Relaxed structures: Fm-3m Au(100) on Pbcn AlTaO4(010)

5 cells of Au(100) on 2 of AlTaO4(010), with [031] along [10-1]; the film is strained by +3.3% and −2.9% in the plane and −0.4% along its normal. The learned potential PET-MAD placed the film on the substrate, for up to three pairs of terminations. DFT then relaxed up to 6 Å on each side of the interface, with the rest of the substrate held and the rest of the film rigid, and the same atoms of each slab alone.

The interface (Al16Au30O64Ta16), relaxed in r2SCAN+rVV10:
126
Lattice="4.4625 4.7488 0 -4.4625 4.7488 0 0 0 48" pbc="T T F"
O -1.179 2.503 7.044
O -3.282 4.622 7.043
O 1.18 4.622 7.043
O -1.179 7.251 7.044
Al 0 1.188 7.405
Al 0 5.936 7.405
Ta -2.231 3.562 8.226
Ta 2.231 3.562 8.226
O 0.964 2.085 8.585
O -0.965 5.04 8.586
O 3.498 5.04 8.586
O 0.964 6.834 8.585
O -1.238 2.721 9.964
O -3.224 4.404 9.964
O 1.238 4.404 9.964
O -1.238 7.47 9.964
Ta -0.001 1.187 10.265
Ta -0.001 5.936 10.265
Al -2.232 3.561 11.332
Al 2.231 3.561 11.332
O 1.19 2.018 11.47
O -1.188 5.104 11.472
O 3.275 5.104 11.472
O 1.19 6.766 11.47
O -1.193 2.737 12.749
O -3.27 4.386 12.749
O 1.193 4.386 12.749
O -1.193 7.486 12.749
Al -2.231 5.936 12.837
Al 2.231 5.936 12.837
Ta 0 3.562 14.001
Ta 0 8.31 14.001
O 1.221 1.987 14.214
O -1.221 5.136 14.214
O 3.242 5.136 14.214
O 1.221 6.736 14.214
O -1.01 2.762 15.628
O -3.452 4.362 15.628
O 1.01 4.362 15.628
O -1.01 7.51 15.628
Ta -2.231 5.936 15.842
Ta 2.231 5.936 15.842
Al 0 3.562 17.006
Al 0 8.31 17.006
O 1.039 2.011 17.093
O -1.039 5.112 17.093
O 3.424 5.112 17.093
O 1.039 6.76 17.093
O -1.039 2.737 18.379
O -3.424 4.386 18.379
O 1.039 4.386 18.379
O -1.039 7.486 18.379
Al 0 1.187 18.466
Al 0 5.936 18.466
Ta -2.231 3.562 19.63
Ta 2.231 3.562 19.63
O 1.01 1.987 19.844
O -1.01 5.136 19.844
O 3.452 5.136 19.844
O 1.01 6.736 19.844
O -1.221 2.762 21.258
O -3.242 4.362 21.258
O 1.221 4.362 21.258
O -1.221 7.51 21.258
Ta 0 1.187 21.471
Ta 0 5.936 21.471
Al -2.231 3.562 22.635
Al 2.231 3.562 22.635
O 1.193 2.011 22.723
O -1.193 5.112 22.723
O 3.27 5.112 22.723
O 1.193 6.76 22.723
O -1.19 2.734 24.006
O -3.273 4.389 24.007
O 1.187 4.388 24.003
O -1.187 7.485 24.003
Al -2.23 5.936 24.119
Al 2.23 5.937 24.119
Ta 0.002 3.562 25.236
Ta -0.002 8.311 25.238
O 1.238 2.015 25.481
O -1.23 5.118 25.486
O 3.224 5.11 25.482
O 1.232 6.755 25.488
O -0.956 2.671 26.899
O 0.949 4.414 26.899
O -3.506 4.453 26.898
O -0.946 7.462 26.901
Ta 2.219 5.923 27.167
Ta -2.218 5.953 27.169
Al -0.026 3.546 28.164
Al 0.031 8.331 28.166
O -1.168 4.946 28.348
O 1.214 2.231 28.405
O 3.247 4.892 28.407
O 1.168 6.927 28.356
Au -0.829 3.247 30.74
Au -3.517 4.115 30.723
Au 0.053 6.07 30.74
Au 1.823 2.256 30.768
Au 2.775 5.162 30.776
Au 0.066 1.318 32.794
Au 0.965 4.192 32.758
Au -1.73 5.132 32.761
Au 1.85 7.002 32.773
Au -0.848 7.95 32.759
Au 1.834 2.277 34.818
Au -0.835 3.24 34.797
Au -3.506 4.151 34.791
Au 2.75 5.112 34.819
Au 0.059 6.068 34.818
Au 0.061 1.32 36.841
Au 0.953 4.169 36.841
Au -1.724 5.119 36.841
Au 1.846 7.019 36.841
Au -0.832 7.968 36.841
Au 1.844 2.263 38.902
Au -0.834 3.212 38.902
Au -3.511 4.162 38.902
Au 2.736 5.112 38.902
Au 0.059 6.062 38.902
Au 0.06 1.314 40.935
Au 0.953 4.163 40.935
Au -1.725 5.113 40.935
Au 1.845 7.012 40.935
Au -0.832 7.962 40.935

The strained slab of Fm-3m Au(100) alone (Au30), relaxed in r2SCAN+rVV10:
30
Lattice="4.4625 4.7488 0 -4.4625 4.7488 0 0 0 24" pbc="T T F"
Au 1.845 2.281 6.941
Au -0.833 3.231 6.941
Au -3.51 4.181 6.941
Au 2.737 5.131 6.941
Au 0.06 6.081 6.941
Au 0.059 1.332 8.949
Au 0.951 4.182 8.949
Au -1.726 5.131 8.949
Au 1.844 7.031 8.949
Au -0.834 7.981 8.949
Au 1.843 2.283 10.988
Au -0.834 3.233 10.988
Au -3.511 4.183 10.988
Au 2.736 5.133 10.988
Au 0.059 6.082 10.988
Au 0.058 1.334 13.024
Au 0.951 4.183 13.024
Au -1.726 5.133 13.024
Au 1.843 7.032 13.024
Au -0.834 7.982 13.024
Au 1.841 2.276 15.084
Au -0.836 3.226 15.084
Au -3.514 4.176 15.084
Au 2.734 5.126 15.084
Au 0.056 6.075 15.084
Au 0.058 1.327 17.118
Au 0.951 4.176 17.118
Au -1.727 5.126 17.118
Au 1.843 7.026 17.118
Au -0.835 7.975 17.118
